Relaxed surfaces of CsRhGeSe2S2 (R3)

Miller indices refer to the conventional cell with roughly a = 6.2 Å, c = 37.1 Å. A slab's termination, or an adsorbate's site, needn't be the most stable one. Unless it was free, the lattice is the bulk crystal's, which may come from another functional.

A (0001) slab (2 Cs, 2 Ge, 2 Rh, 4 S and 4 Se atoms), relaxed in r2SCAN with the first 9 atoms held:
14
Lattice="6.2222 0 0 -3.1111 5.3886 0 0 0 25.4736" pbc="T T F"
S 1.984 0.153 11.148
S 5.098 1.642 11.148
S 2.251 3.594 11.148
Rh 0 0 12.497
Rh 3.111 1.796 12.487
Se 4.287 0.247 13.996
Se 1.182 1.552 13.996
Se 3.864 3.589 13.996
Ge 0 3.592 14.578
Cs 0 0 8.188
S 0 3.592 8.422
Ge 0 3.592 10.572
Se 0 3.592 16.884
Cs 3.111 1.796 17.176
